Relaxed structures: I4/mmm In(101) on R-3m Ba2NF(10-14)

10 cells of In(101) on 3 of Ba2NF(10-14), with [31-3] along [3-2-1-1]; the film is strained by +2.0% and −1.6% in the plane and −0.1% along its normal. The learned potential PET-MAD placed the film on the substrate, for up to three pairs of terminations. DFT then relaxed up to 6 Å on each side of the interface, with the rest of the substrate held and the rest of the film rigid, and the same atoms of each slab alone.

The interface (Ba48F24In50N24), relaxed in r2SCAN+rVV10:
146
Lattice="3.9768 8.0153 0 -7.9535 8.0153 0 0 0 48" pbc="T T F"
Ba 0.005 0.511 7.065
Ba -3.972 8.527 7.065
Ba 0.005 8.527 7.065
Ba -3.983 4.147 7.292
Ba -0.006 4.147 7.292
F -5.952 6.34 7.253
F -1.975 6.34 7.253
F 2.002 6.34 7.253
Ba -3.983 12.162 7.292
N -1.984 2.205 7.414
N -5.961 10.22 7.414
N -1.984 10.22 7.414
F 0.005 0.23 9.86
F -3.972 8.245 9.86
F 0.005 8.245 9.86
Ba -1.993 2.364 9.956
N -3.977 4.272 9.976
N 0 4.272 9.976
Ba -5.97 10.379 9.956
Ba -1.993 10.38 9.956
N -3.977 12.288 9.976
Ba -5.967 6.12 10.079
Ba -1.99 6.12 10.079
Ba 1.987 6.12 10.079
Ba -3.977 4.276 12.779
Ba 0 4.276 12.779
Ba -3.977 12.292 12.779
Ba 0 0.039 12.939
F -1.988 2.158 12.859
N -5.965 6.165 12.859
N -1.988 6.165 12.859
N 1.988 6.165 12.859
Ba -3.977 8.054 12.939
Ba 0 8.054 12.939
F -5.965 10.173 12.859
F -1.988 10.173 12.859
Ba -5.965 6.249 15.601
Ba -1.988 6.249 15.601
Ba 1.988 6.249 15.601
N 0 0.123 15.682
F -3.977 4.131 15.682
F 0 4.131 15.682
N -3.977 8.138 15.682
N 0 8.138 15.682
F -3.977 12.146 15.682
Ba -1.988 2.012 15.762
Ba -5.965 10.027 15.762
Ba -1.988 10.027 15.762
Ba 0 0.207 18.424
Ba -3.977 8.222 18.424
Ba 0 8.222 18.424
N -1.988 2.096 18.505
F -5.965 6.104 18.505
F -1.988 6.104 18.505
F 1.988 6.104 18.505
N -5.965 10.111 18.505
N -1.988 10.111 18.505
Ba 0 3.985 18.585
Ba -3.977 12 18.585
Ba 0 12 18.585
Ba -1.988 2.18 21.247
Ba -5.965 10.195 21.247
Ba -1.988 10.195 21.247
F 0 0.061 21.327
N -3.977 4.069 21.327
N 0 4.069 21.327
F -3.977 8.077 21.327
F 0 8.077 21.327
N -3.977 12.084 21.327
Ba -1.988 5.958 21.408
Ba 1.988 5.958 21.408
Ba -1.988 13.973 21.408
Ba -3.986 4.116 24.029
Ba 0.022 4.097 24.035
Ba -3.983 12.164 24.06
N -1.97 6.014 24.155
N 1.978 6.048 24.199
F -2.003 10.019 24.227
N -1.997 14.029 24.219
Ba -4.016 7.854 24.318
Ba 0.036 7.905 24.274
F -1.979 2.015 24.42
F -5.954 9.99 24.39
Ba -3.967 15.907 24.418
F 0.032 3.731 26.68
F -4.014 11.841 26.687
F 0.01 11.847 26.66
Ba -1.94 5.867 26.82
N 0.009 8.026 26.932
Ba 1.942 5.961 26.981
N -3.967 7.862 26.959
Ba -2.008 9.925 26.965
Ba -1.952 13.924 27.145
N -3.978 15.981 27.097
Ba -5.913 9.854 27.259
Ba 1.949 9.95 27.311
In -3.536 7.807 29.125
In -0.341 7.881 29.114
In 3.82 7.854 29.27
In -0.591 10.832 30.192
In 0.187 5.145 30.268
In -2.778 5.193 30.41
In -3.579 10.442 30.36
In -4.641 13.155 30.351
In 1.044 2.258 30.646
In -5.786 7.042 30.944
In 1.64 8.825 31.228
In -0.432 7.073 32.697
In -1.926 9.724 32.862
In -2.634 12.858 32.926
In -0.48 3.284 33.021
In -3.485 3.594 32.993
In -3.592 6.812 32.973
In 3.928 7.959 32.989
In -5.09 9.721 32.984
In 2.032 5.207 33.051
In -0.869 1.215 35.65
In 1.517 3.62 35.65
In -1.664 4.421 35.65
In -4.846 5.223 35.65
In 0.722 6.826 35.65
In -2.46 7.628 35.65
In -5.641 8.429 35.65
In -0.074 10.032 35.65
In -3.255 10.834 35.65
In -4.051 14.04 35.65
In -2.187 2.571 38.277
In 0.199 4.975 38.277
In -2.982 5.777 38.277
In -6.164 6.578 38.277
In 2.585 7.38 38.277
In -0.596 8.181 38.277
In -3.778 8.983 38.277
In -6.959 9.784 38.277
In -1.391 11.387 38.277
In -4.573 12.189 38.277
In -0.331 3.142 40.98
In -3.512 3.943 40.98
In 2.055 5.546 40.98
In -1.126 6.348 40.98
In -4.308 7.149 40.98
In -7.489 7.951 40.98
In 1.26 8.752 40.98
In -1.922 9.554 40.98
In -5.103 10.356 40.98
In -2.717 12.76 40.98

The strained slab of I4/mmm In(101) alone (In50), relaxed in r2SCAN+rVV10:
50
Lattice="3.9768 8.0153 0 -7.9535 8.0153 0 0 0 24" pbc="T T F"
In -1.792 2.464 6.61
In 0.596 4.866 6.607
In -2.585 5.668 6.611
In -5.767 6.468 6.614
In 2.983 7.273 6.611
In -0.199 8.072 6.615
In -3.382 8.874 6.615
In -6.564 9.676 6.612
In -0.997 11.277 6.612
In -4.178 12.08 6.608
In -0.04 3.145 9.3
In -3.222 3.949 9.301
In 2.347 5.553 9.3
In -0.831 6.349 9.302
In -4.013 7.153 9.303
In -7.194 7.952 9.303
In 1.555 8.759 9.303
In -1.629 9.554 9.304
In -4.812 10.361 9.302
In -2.427 12.76 9.301
In -0.588 1.241 11.988
In 1.798 3.646 11.988
In -1.383 4.447 11.988
In -4.564 5.249 11.988
In 1.003 6.852 11.988
In -2.178 7.653 11.988
In -5.36 8.455 11.988
In 0.208 10.058 11.988
In -2.974 10.86 11.988
In -3.769 14.066 11.988
In -1.905 2.596 14.615
In 0.481 5.001 14.615
In -2.701 5.803 14.615
In -5.882 6.604 14.615
In 2.867 7.405 14.615
In -0.315 8.207 14.615
In -3.496 9.009 14.615
In -6.678 9.81 14.615
In -1.11 11.413 14.615
In -4.292 12.215 14.615
In -0.05 3.168 17.318
In -3.231 3.969 17.318
In 2.336 5.572 17.318
In -0.845 6.374 17.318
In -4.026 7.175 17.318
In -7.208 7.977 17.318
In 1.541 8.778 17.318
In -1.64 9.58 17.318
In -4.822 10.382 17.318
In -2.436 12.786 17.318
